Relaxed point defects in In2AlSb3 (I-4m2)

Each is one defect in a periodic cell, named by the atoms that it adds and removes. Nearby atoms may have rearranged, and its site needn't be the most stable one. Unless it was free, the lattice is the bulk crystal's, which may come from another functional.

One interstitial N atom (Al9In18NSb27, charge -3), loosely relaxed in r2SCAN+rVV10:
55
Lattice="13.5564 0 0 0 13.5564 0 6.7782 6.7782 9.607" pbc="T T T"
Al 9.076 9.772 0.438
Al 9.074 12.775 0.489
Sb 6.852 4.474 1.415
Sb 11.343 4.485 1.424
Sb 6.705 8.86 1.371
Sb 11.462 8.913 1.402
Sb 6.693 13.614 1.404
Sb 11.468 13.577 1.43
Sb 2.324 4.521 1.465
Sb 2.307 9.06 1.486
N 9.081 11.265 1.542
Sb 2.307 13.506 1.468
In 7.179 11.225 2.814
In 10.959 11.235 2.883
In 2.27 2.242 3.128
In 6.744 2.24 3.118
In 11.327 2.227 3.107
In 6.72 6.693 3.122
In 11.336 6.725 3.11
In 2.261 6.774 3.16
In 15.852 11.286 3.288
Sb 9.038 6.788 4.747
Sb 4.75 11.291 4.664
Sb 13.44 11.317 4.732
Sb 4.527 6.855 4.835
Sb 13.543 6.872 4.819
Sb 4.524 15.746 4.81
Sb 9.043 15.787 4.755
Sb 13.559 15.76 4.795
Sb 9.043 11.266 4.921
In 13.495 4.529 6.333
In 4.558 4.511 6.362
In 9.031 18.068 6.406
In 9.016 9.003 6.497
In 13.694 9.171 6.511
In 17.93 9.183 6.498
In 17.909 13.412 6.489
In 9.016 13.546 6.474
In 13.706 13.471 6.51
Sb 15.797 18.105 7.869
Sb 6.741 9.074 8.123
Sb 11.313 9.074 8.092
Sb 6.741 13.576 8.105
Sb 11.31 13.574 8.079
Sb 6.782 18.102 8.113
Sb 11.288 18.106 8.107
Sb 15.809 8.953 8.33
Sb 15.812 13.845 8.344
Al 15.883 11.387 9.452
Al 6.877 6.826 9.575
Al 11.279 6.839 9.559
Al 6.849 11.333 9.597
Al 11.346 11.328 9.583
Al 6.89 15.819 9.57
Al 11.269 15.809 9.556

One interstitial N atom (Al9In18NSb27, charge -1), loosely relaxed in r2SCAN+rVV10:
55
Lattice="13.5564 0 0 0 13.5564 0 6.7782 6.7782 9.607" pbc="T T T"
Al 0.032 0.008 0.004
Al 0.045 4.538 0.022
Al 4.581 4.541 0.004
Al 4.516 9.048 0.025
Al 13.558 9.052 0.045
Al 9.129 9.353 0.228
Al 9.177 12.827 0.341
Sb 6.869 4.536 1.424
Sb 2.307 13.497 1.448
Sb 6.818 13.486 1.44
Sb 2.319 4.516 1.467
Sb 11.326 4.566 1.457
Sb 2.271 9.019 1.497
Sb 6.776 9.055 1.468
Sb 11.385 9.01 1.614
Sb 11.421 13.471 1.586
In 2.288 2.228 3.104
In 6.872 2.231 3.051
In 11.235 2.266 3.072
In 6.829 6.791 3.097
In 2.281 6.752 3.182
In 11.374 6.753 3.226
In 2.265 11.274 3.192
In 6.678 11.279 3.195
In 11.42 11.244 3.317
Sb 4.596 15.742 4.695
Sb 13.526 15.734 4.685
Sb 9.056 6.751 4.815
Sb 4.609 6.88 4.751
Sb 9.021 11.268 4.79
Sb 9.045 15.803 4.821
Sb 13.595 6.783 4.885
Sb 4.476 11.27 4.918
Sb 13.661 11.252 4.983
In 4.568 4.506 6.226
In 13.344 17.937 6.357
In 8.993 9.015 6.472
In 9.008 13.512 6.465
In 13.586 13.601 6.513
In 18.021 13.582 6.504
In 8.911 18.059 6.499
In 17.91 9.007 6.614
In 13.702 8.987 6.664
Sb 15.742 18.655 7.516
Sb 11.284 9.061 8.137
Sb 11.281 13.582 8.144
Sb 6.741 9.054 8.165
Sb 6.758 13.584 8.166
Sb 15.812 13.91 8.225
Sb 6.636 18.075 8.159
Sb 11.201 18.076 8.158
Sb 15.824 9.038 8.491
N 16.124 17.865 9.444
Al 15.891 11.512 9.501
Al 11.343 6.798 9.587

One interstitial N atom (Al9In18NSb27, charge -2, atomic moments summing to 0.5 μB), loosely relaxed in r2SCAN+rVV10:
55
Lattice="13.5564 0 0 0 13.5564 0 6.7782 6.7782 9.607" pbc="T T T"
Al 9.081 9.756 0.453
Al 9.07 12.756 0.497
Sb 6.842 4.486 1.425
Sb 11.335 4.488 1.429
Sb 6.706 8.868 1.376
Sb 11.475 8.912 1.413
Sb 6.701 13.625 1.407
Sb 11.457 13.616 1.419
Sb 2.314 4.52 1.464
Sb 2.31 9.057 1.481
Sb 2.309 13.519 1.463
N 9.083 11.251 1.555
In 7.178 11.223 2.825
In 10.954 11.232 2.885
In 2.269 2.244 3.128
In 6.746 2.244 3.122
In 11.319 2.241 3.125
In 6.729 6.7 3.131
In 11.332 6.721 3.116
In 2.268 6.773 3.15
In 2.308 11.286 3.258
Sb 4.757 11.311 4.667
Sb 13.472 11.33 4.733
Sb 9.043 6.788 4.751
Sb 13.551 6.844 4.805
Sb 4.529 6.851 4.826
Sb 4.526 15.752 4.803
Sb 9.039 15.792 4.76
Sb 13.562 15.769 4.792
Sb 9.055 11.275 4.935
In 4.564 4.509 6.359
In 13.503 4.518 6.352
In 9.035 18.067 6.409
In 9.009 8.996 6.494
In 13.619 9.121 6.483
In 17.949 9.171 6.478
In 17.914 13.425 6.493
In 13.696 13.488 6.516
In 9.017 13.555 6.481
Sb 15.814 18.094 7.873
Sb 6.742 9.069 8.123
Sb 11.296 9.071 8.105
Sb 6.744 13.576 8.106
Sb 11.31 13.573 8.083
Sb 6.784 18.095 8.108
Sb 11.293 18.099 8.106
Sb 15.795 8.99 8.265
Sb 15.819 13.85 8.343
Al 15.867 11.387 9.472
Al 6.874 6.808 9.569
Al 11.284 6.821 9.56
Al 6.837 11.328 9.597
Al 11.338 11.33 9.589
Al 6.891 15.816 9.569
Al 11.272 15.806 9.555
